Relaxed structures from a DFT study of Ga on Ge's site at the Lomer edge dislocation in Ge (Fd-3m)

They can include metastable forms and reference structures, such as a clean host or a free molecule. Learned potentials proposed many of the starting structures, and made any amorphous part.

The defect in the dipole's cell (GaGe559, charge -1), relaxed in r2SCAN:
560
Lattice="19.962 -20.1924 -2.0262 19.9653 20.1924 1.9898 0 0 16.0607" pbc="T T T"
Ge 20.047 -18.038 -0.018
Ge 18.17 -16.55 -0.018
Ge 22.152 -16.593 -0.021
Ge 20.487 -12.271 -0.019
Ge 24.499 -12.271 -0.024
Ge 16.584 -12.21 -0.014
Ge 12.655 -12.086 -0.013
Ge 10.641 -10.763 -0.01
Ge 14.659 -10.764 -0.014
Ge 18.557 -10.793 -0.016
Ge 22.497 -10.821 -0.022
Ge 26.568 -10.847 -0.025
Ge 8.641 -6.772 -0.007
Ge 12.638 -6.771 -0.012
Ge 16.515 -6.607 -0.014
Ge 20.391 -6.491 -0.019
Ge 24.425 -6.451 -0.024
Ge 28.559 -6.306 -0.026
Ge 32.666 -6.307 -0.028
Ge 10.638 -5.476 -0.01
Ge 6.772 -5.27 -0.007
Ge 14.503 -5.265 -0.012
Ge 18.351 -5.056 -0.017
Ge 22.332 -5.033 -0.02
Ge 26.399 -4.956 -0.025
Ge 34.829 -4.963 -0.031
Ge 30.612 -4.775 -0.028
Ge 9.395 -1.313 -0.01
Ge 11.887 -1.312 -0.011
Ge 1.604 -0.752 -0.001
Ge 5.634 -0.825 -0.003
Ge 15.651 -0.82 -0.016
Ge 19.684 -0.745 -0.018
Ge 23.725 -0.693 -0.021
Ge 37.494 -0.695 -0.035
Ge 27.83 -0.555 -0.024
Ge 33.392 -0.554 -0.032
Ge 19.685 -19.447 1.99
Ge 22.333 -15.158 1.987
Ge 18.353 -15.132 1.99
Ge 20.392 -13.699 1.988
Ge 24.423 -13.739 1.984
Ge 16.516 -13.581 1.993
Ge 10.645 -9.426 1.997
Ge 14.66 -9.423 1.994
Ge 18.557 -9.398 1.992
Ge 22.497 -9.368 1.986
Ge 26.568 -9.342 1.982
Ge 30.605 -9.332 1.98
Ge 8.632 -8.106 1.999
Ge 12.656 -8.102 1.995
Ge 16.585 -7.979 1.993
Ge 20.485 -7.919 1.989
Ge 24.498 -7.919 1.984
Ge 28.58 -7.826 1.981
Ge 10.64 -4.174 1.997
Ge 6.865 -3.906 1.999
Ge 14.417 -3.903 1.996
Ge 18.169 -3.639 1.99
Ge 22.152 -3.598 1.987
Ge 26.268 -3.493 1.983
Ge 34.957 -3.497 1.976
Ge 30.613 -3.238 1.979
Ge 8.867 -2.6 1.997
Ge 12.413 -2.601 1.997
Ge 5.183 -2.224 2.002
Ge 16.094 -2.218 1.992
Ge 20.046 -2.153 1.99
Ge 24.068 -2.11 1.987
Ge 37.157 -2.117 1.972
Ge 28.24 -1.97 1.983
Ge 32.985 -1.972 1.976
Ge 8.274 1.97 2.001
Ge 13.015 1.971 1.994
Ge 4.104 2.11 2.005
Ge 17.186 2.115 1.99
Ge 21.206 2.159 1.987
Ge 25.156 2.221 1.985
Ge 36.062 2.222 1.974
Ge 28.838 2.6 1.979
Ge 32.382 2.6 1.979
Ge 10.643 3.24 1.998
Ge 6.302 3.495 2.001
Ge 14.984 3.496 1.995
Ge 19.1 3.605 1.991
Ge 23.083 3.645 1.988
Ge 26.835 3.904 1.981
Ge 34.384 3.906 1.977
Ge 30.61 4.174 1.979
Ge 8.621 7.829 1.999
Ge 12.674 7.829 1.996
Ge 16.758 7.918 1.988
Ge 20.768 7.933 1.99
Ge 24.667 7.975 1.977
Ge 28.595 8.104 1.981
Ge 10.646 9.336 1.999
Ge 14.687 9.345 1.998
Ge 18.746 9.376 2.01
Ge 22.708 9.402 2
Ge 26.589 9.425 1.985
Ge 24.724 13.583 1.992
Ge 16.844 13.738 2.003
Ge 20.868 13.686 2.014
Ge 22.882 15.134 1.974
Ge 18.942 15.155 1.977
Ge 20.047 -18.037 3.996
Ge 22.152 -16.592 3.994
Ge 18.17 -16.55 3.997
Ge 20.487 -12.271 3.996
Ge 24.499 -12.271 3.991
Ge 16.584 -12.21 4.001
Ge 12.655 -12.086 4.003
Ge 10.641 -10.763 4.004
Ge 14.659 -10.764 4.001
Ge 18.557 -10.793 3.999
Ge 22.497 -10.821 3.993
Ge 26.568 -10.847 3.99
Ge 8.641 -6.773 4.005
Ge 12.638 -6.771 4.003
Ge 16.515 -6.608 4.001
Ge 20.391 -6.491 3.996
Ge 24.425 -6.451 3.991
Ge 28.559 -6.306 3.988
Ge 32.665 -6.307 3.985
Ge 10.638 -5.476 4.005
Ge 6.772 -5.27 4.005
Ge 14.502 -5.265 4.003
Ge 18.351 -5.056 3.998
Ge 22.332 -5.033 3.995
Ge 26.399 -4.956 3.99
Ge 34.829 -4.962 3.983
Ge 30.612 -4.775 3.987
Ge 9.395 -1.312 4.005
Ge 11.887 -1.311 4.004
Ge 1.604 -0.752 4.011
Ge 5.634 -0.825 4.009
Ge 15.651 -0.82 4
Ge 19.684 -0.744 3.998
Ge 23.725 -0.692 3.994
Ge 37.494 -0.695 3.979
Ge 27.83 -0.554 3.991
Ge 33.392 -0.554 3.983
Ge 7.861 0.554 4.008
Ge 13.421 0.555 4.002
Ge 3.759 0.691 4.012
Ge 17.526 0.697 3.998
Ge 21.568 0.751 3.995
Ge 25.601 0.824 3.993
Ge 35.62 0.823 3.981
Ge 29.365 1.312 3.987
Ge 31.857 1.311 3.987
Ge 10.647 4.777 4.005
Ge 6.436 4.958 4.009
Ge 14.857 4.959 4.002
Ge 18.922 5.041 3.998
Ge 22.898 5.064 3.994
Ge 26.747 5.265 3.989
Ge 34.469 5.268 3.985
Ge 30.609 5.476 3.987
Ge 8.593 6.309 4.007
Ge 12.697 6.309 4.004
Ge 16.827 6.457 4.001
Ge 20.861 6.503 3.997
Ge 24.737 6.611 3.991
Ge 28.611 6.773 3.989
Ge 32.605 6.776 3.985
Ge 18.781 10.839 4
Ge 22.668 10.803 3.993
Ge 26.593 10.77 3.99
Ge 14.683 10.855 4.003
Ge 24.656 12.193 3.991
Ge 16.761 12.252 4.001
Ga 20.765 12.275 3.997
Ge 12.668 12.364 4.005
Ge 23.081 16.538 3.994
Ge 19.104 16.579 3.998
Ge 21.206 18.03 3.995
Ge 19.685 -19.443 6.006
Ge 22.333 -15.157 6.002
Ge 18.353 -15.131 6.005
Ge 20.392 -13.698 6.003
Ge 24.424 -13.738 5.999
Ge 16.516 -13.581 6.008
Ge 10.639 -9.426 6.012
Ge 14.658 -9.423 6.009
Ge 18.556 -9.398 6.007
Ge 22.498 -9.368 6.001
Ge 26.571 -9.342 5.997
Ge 30.612 -9.333 5.994
Ge 8.625 -8.104 6.012
Ge 12.652 -8.102 6.01
Ge 16.583 -7.979 6.008
Ge 20.485 -7.919 6.004
Ge 24.5 -7.919 5.999
Ge 28.584 -7.826 5.996
Ge 10.641 -4.174 6.012
Ge 6.865 -3.905 6.011
Ge 14.417 -3.903 6.011
Ge 18.169 -3.639 6.005
Ge 22.152 -3.598 6.002
Ge 26.268 -3.493 5.998
Ge 34.955 -3.496 5.99
Ge 30.612 -3.238 5.994
Ge 8.868 -2.6 6.012
Ge 12.413 -2.6 6.012
Ge 5.191 -2.215 6.021
Ge 16.094 -2.218 6.007
Ge 20.046 -2.153 6.005
Ge 24.068 -2.11 6.002
Ge 37.149 -2.106 5.992
Ge 28.24 -1.969 5.998
Ge 32.983 -1.971 5.991
Ge 8.274 1.97 6.016
Ge 13.015 1.971 6.01
Ge 4.105 2.111 6.019
Ge 17.186 2.115 6.006
Ge 21.206 2.159 6.003
Ge 25.156 2.221 6
Ge 36.061 2.222 5.989
Ge 28.838 2.6 5.995
Ge 32.382 2.6 5.994
Ge 10.643 3.24 6.013
Ge 6.302 3.495 6.016
Ge 14.984 3.496 6.01
Ge 19.1 3.605 6.005
Ge 23.083 3.646 6.002
Ge 26.835 3.904 5.997
Ge 34.383 3.907 5.992
Ge 30.61 4.175 5.994
Ge 8.621 7.829 6.015
Ge 12.674 7.829 6.012
Ge 16.757 7.917 6.015
Ge 20.767 7.934 6.002
Ge 24.668 7.974 6.005
Ge 28.595 8.104 5.997
Ge 10.646 9.336 6.013
Ge 14.687 9.344 6.008
Ge 18.744 9.375 5.988
Ge 22.708 9.401 5.984
Ge 26.589 9.425 5.996
Ge 24.724 13.582 5.989
Ge 16.843 13.738 6
Ge 20.866 13.686 5.98
Ge 22.882 15.133 6.012
Ge 18.941 15.155 6.017
Ge 20.047 -18.034 8.012
Ge 22.152 -16.59 8.009
Ge 18.17 -16.547 8.012
Ge 20.487 -12.27 8.011
Ge 24.5 -12.271 8.007
Ge 16.583 -12.21 8.016
Ge 12.654 -12.085 8.018
Ge 10.64 -10.763 8.02
Ge 14.658 -10.764 8.016
Ge 18.557 -10.792 8.014
Ge 22.497 -10.821 8.008
Ge 26.569 -10.847 8.005
Ge 8.641 -6.773 8.021
Ge 12.637 -6.771 8.018
Ge 16.515 -6.608 8.016
Ge 20.391 -6.491 8.011
Ge 24.426 -6.451 8.007
Ge 28.56 -6.306 8.003
Ge 32.665 -6.307 8
Ge 10.638 -5.475 8.02
Ge 6.777 -5.265 8.02
Ge 14.502 -5.265 8.018
Ge 18.351 -5.057 8.013
Ge 22.332 -5.033 8.01
Ge 26.399 -4.956 8.005
Ge 34.825 -4.958 7.998
Ge 30.612 -4.775 8.002
Ge 9.396 -1.312 8.02
Ge 11.888 -1.312 8.02
Ge 5.639 -0.821 8.027
Ge 15.651 -0.82 8.015
Ge 1.605 -0.747 8.027
Ge 19.684 -0.745 8.013
Ge 23.725 -0.693 8.01
Ge 37.492 -0.688 7.997
Ge 27.83 -0.554 8.006
Ge 33.391 -0.553 7.999
Ge 7.865 0.557 8.025
Ge 13.421 0.555 8.017
Ge 3.761 0.694 8.028
Ge 17.526 0.697 8.013
Ge 21.568 0.75 8.01
Ge 25.601 0.824 8.008
Ge 35.618 0.828 7.999
Ge 29.364 1.312 8.002
Ge 31.857 1.313 8.002
Ge 10.646 4.777 8.021
Ge 6.436 4.958 8.024
Ge 14.854 4.955 8.02
Ge 18.921 5.038 8.014
Ge 22.898 5.061 8.01
Ge 26.75 5.262 8.007
Ge 34.469 5.269 7.999
Ge 30.609 5.476 8.002
Ge 8.593 6.309 8.022
Ge 12.697 6.309 8.019
Ge 16.824 6.45 8.017
Ge 20.86 6.5 8.006
Ge 24.741 6.605 8.009
Ge 28.611 6.773 8.004
Ge 32.605 6.777 8
Ge 18.768 10.824 8.003
Ge 22.686 10.795 7.997
Ge 26.586 10.767 8.003
Ge 14.693 10.85 8.016
Ge 24.66 12.213 8
Ge 16.764 12.273 8.01
Ge 20.768 12.295 8.002
Ge 12.677 12.366 8.018
Ge 19.097 16.597 8.013
Ge 23.09 16.554 8.008
Ge 21.207 18.035 8.011
Ge 19.685 -19.443 10.019
Ge 22.333 -15.157 10.018
Ge 18.353 -15.131 10.021
Ge 20.392 -13.698 10.019
Ge 24.424 -13.738 10.014
Ge 16.515 -13.58 10.024
Ge 10.639 -9.426 10.028
Ge 14.658 -9.423 10.024
Ge 18.556 -9.398 10.022
Ge 22.498 -9.368 10.016
Ge 26.571 -9.342 10.013
Ge 30.612 -9.333 10.01
Ge 8.625 -8.103 10.029
Ge 12.652 -8.102 10.026
Ge 16.583 -7.979 10.024
Ge 20.486 -7.919 10.019
Ge 24.5 -7.919 10.014
Ge 28.585 -7.825 10.011
Ge 10.641 -4.174 10.027
Ge 6.867 -3.905 10.029
Ge 14.417 -3.904 10.026
Ge 18.169 -3.639 10.02
Ge 22.152 -3.599 10.017
Ge 26.268 -3.494 10.013
Ge 34.955 -3.496 10.007
Ge 30.613 -3.238 10.01
Ge 8.868 -2.599 10.028
Ge 12.413 -2.601 10.027
Ge 5.19 -2.218 10.033
Ge 16.094 -2.218 10.022
Ge 20.046 -2.154 10.02
Ge 24.068 -2.111 10.017
Ge 37.152 -2.109 10.002
Ge 28.24 -1.97 10.013
Ge 32.984 -1.97 10.006
Ge 8.277 1.972 10.031
Ge 13.014 1.97 10.026
Ge 4.105 2.112 10.035
Ge 17.185 2.114 10.021
Ge 21.206 2.157 10.018
Ge 25.156 2.22 10.016
Ge 36.06 2.227 10.004
Ge 28.839 2.599 10.011
Ge 32.383 2.601 10.01
Ge 10.643 3.241 10.028
Ge 6.303 3.496 10.031
Ge 14.983 3.494 10.027
Ge 19.1 3.604 10.021
Ge 23.082 3.644 10.017
Ge 26.836 3.902 10.014
Ge 34.382 3.91 10.008
Ge 30.61 4.175 10.01
Ge 8.622 7.829 10.03
Ge 12.675 7.829 10.027
Ge 16.759 7.922 10.023
Ge 20.767 7.923 10.017
Ge 24.664 7.982 10.013
Ge 28.593 8.105 10.011
Ge 10.648 9.336 10.028
Ge 14.688 9.346 10.024
Ge 18.757 9.376 10.016
Ge 22.694 9.406 10.009
Ge 26.589 9.428 10.011
Ge 24.732 13.581 10.01
Ge 16.836 13.737 10.021
Ge 20.862 13.694 10.02
Ge 22.897 15.135 10.015
Ge 18.925 15.159 10.019
Ge 20.047 -18.037 12.028
Ge 22.152 -16.592 12.024
Ge 18.17 -16.55 12.027
Ge 20.487 -12.27 12.027
Ge 24.5 -12.271 12.022
Ge 16.583 -12.21 12.032
Ge 12.654 -12.085 12.034
Ge 10.64 -10.762 12.036
Ge 14.658 -10.763 12.032
Ge 18.557 -10.792 12.03
Ge 22.497 -10.821 12.024
Ge 26.569 -10.847 12.02
Ge 8.641 -6.773 12.038
Ge 12.637 -6.771 12.034
Ge 16.515 -6.608 12.031
Ge 20.391 -6.491 12.026
Ge 24.426 -6.451 12.022
Ge 28.56 -6.306 12.019
Ge 32.666 -6.307 12.017
Ge 10.638 -5.475 12.035
Ge 6.777 -5.265 12.038
Ge 14.502 -5.265 12.033
Ge 18.351 -5.057 12.028
Ge 22.332 -5.033 12.025
Ge 26.399 -4.956 12.021
Ge 34.825 -4.958 12.015
Ge 30.613 -4.775 12.018
Ge 9.396 -1.312 12.036
Ge 11.888 -1.313 12.035
Ge 5.639 -0.82 12.039
Ge 15.651 -0.821 12.03
Ge 1.605 -0.747 12.043
Ge 19.684 -0.745 12.028
Ge 23.726 -0.693 12.025
Ge 37.492 -0.688 12.008
Ge 27.83 -0.555 12.021
Ge 33.392 -0.554 12.014
Ge 7.865 0.556 12.038
Ge 13.42 0.553 12.032
Ge 3.761 0.694 12.042
Ge 17.526 0.696 12.028
Ge 21.568 0.749 12.025
Ge 25.602 0.822 12.023
Ge 35.618 0.828 12.009
Ge 29.366 1.309 12.017
Ge 31.858 1.311 12.017
Ge 10.647 4.777 12.036
Ge 6.436 4.958 12.04
Ge 14.857 4.959 12.033
Ge 18.922 5.038 12.028
Ge 22.899 5.061 12.025
Ge 26.746 5.266 12.02
Ge 34.469 5.27 12.016
Ge 30.608 5.477 12.017
Ge 8.594 6.309 12.037
Ge 12.698 6.309 12.035
Ge 16.829 6.456 12.032
Ge 20.861 6.498 12.027
Ge 24.735 6.612 12.021
Ge 28.61 6.774 12.019
Ge 32.604 6.777 12.016
Ge 14.691 10.849 12.033
Ge 18.76 10.821 12.03
Ge 22.692 10.793 12.023
Ge 26.587 10.766 12.021
Ge 24.663 12.215 12.021
Ge 16.759 12.274 12.032
Ge 20.765 12.278 12.026
Ge 12.677 12.366 12.035
Ge 23.084 16.548 12.025
Ge 19.102 16.591 12.028
Ge 21.208 18.037 12.025
Ge 19.685 -19.447 14.035
Ge 22.333 -15.158 14.032
Ge 18.353 -15.132 14.036
Ge 20.392 -13.699 14.033
Ge 24.423 -13.739 14.029
Ge 16.516 -13.581 14.039
Ge 10.639 -9.426 14.043
Ge 14.658 -9.423 14.04
Ge 18.557 -9.397 14.037
Ge 22.498 -9.368 14.031
Ge 26.571 -9.342 14.028
Ge 30.612 -9.333 14.026
Ge 8.625 -8.104 14.046
Ge 12.652 -8.102 14.041
Ge 16.583 -7.979 14.039
Ge 20.486 -7.919 14.035
Ge 24.5 -7.919 14.03
Ge 28.584 -7.826 14.027
Ge 10.641 -4.174 14.043
Ge 6.866 -3.905 14.047
Ge 14.417 -3.904 14.041
Ge 18.169 -3.639 14.035
Ge 22.152 -3.599 14.032
Ge 26.268 -3.493 14.028
Ge 34.955 -3.496 14.024
Ge 30.613 -3.238 14.025
Ge 8.868 -2.6 14.043
Ge 12.413 -2.601 14.043
Ge 5.192 -2.214 14.044
Ge 16.094 -2.218 14.038
Ge 20.046 -2.154 14.035
Ge 24.068 -2.111 14.033
Ge 37.149 -2.106 14.013
Ge 28.24 -1.97 14.029
Ge 32.984 -1.971 14.021
Ge 8.274 1.97 14.047
Ge 13.014 1.97 14.039
Ge 17.185 2.114 14.036
Ge 21.206 2.157 14.032
Ge 25.156 2.22 14.03
Ge 36.062 2.222 14.02
Ge 28.839 2.599 14.023
Ge 32.383 2.6 14.025
Ge 10.643 3.24 14.043
Ge 6.302 3.495 14.047
Ge 14.983 3.494 14.039
Ge 19.1 3.604 14.036
Ge 23.082 3.644 14.033
Ge 26.836 3.902 14.025
Ge 34.384 3.907 14.023
Ge 30.61 4.174 14.024
Ge 8.622 7.829 14.045
Ge 12.675 7.829 14.043
Ge 16.759 7.922 14.041
Ge 20.767 7.923 14.036
Ge 24.664 7.982 14.03
Ge 28.593 8.105 14.027
Ge 10.648 9.336 14.044
Ge 14.688 9.346 14.043
Ge 18.757 9.376 14.044
Ge 22.694 9.406 14.037
Ge 26.589 9.428 14.03
Ge 24.732 13.581 14.032
Ge 16.836 13.738 14.042
Ge 20.862 13.694 14.034
Ge 22.897 15.136 14.033
Ge 18.926 15.16 14.037
Ge 4.105 2.11 14.051
Ge 13.421 0.555 16.047
Ge 17.526 0.697 16.044
Ge 21.568 0.75 16.041
Ge 25.602 0.823 16.038
Ge 35.62 0.823 16.027
Ge 29.365 1.311 16.032
Ge 31.857 1.311 16.032
Ge 14.855 4.956 16.045
Ge 18.922 5.038 16.043
Ge 22.898 5.062 16.04
Ge 26.75 5.262 16.032
Ge 34.47 5.268 16.03
Ge 30.61 5.476 16.032
Ge 12.697 6.309 16.05
Ge 16.825 6.451 16.046
Ge 20.86 6.5 16.048
Ge 24.74 6.606 16.034
Ge 28.611 6.773 16.034
Ge 32.605 6.775 16.03
Ge 22.686 10.796 16.048
Ge 26.586 10.767 16.039
Ge 24.66 12.213 16.043
Ge 19.097 16.597 16.044
Ge 23.091 16.555 16.041
Ge 21.207 18.035 16.038
Ge 7.861 0.554 16.054
Ge 3.759 0.691 16.058
Ge 10.646 4.776 16.051
Ge 6.436 4.958 16.054
Ge 8.593 6.308 16.052
Ge 18.768 10.824 16.056
Ge 14.693 10.851 16.051
Ge 16.764 12.273 16.053
Ge 20.768 12.295 16.051
Ge 12.677 12.366 16.051
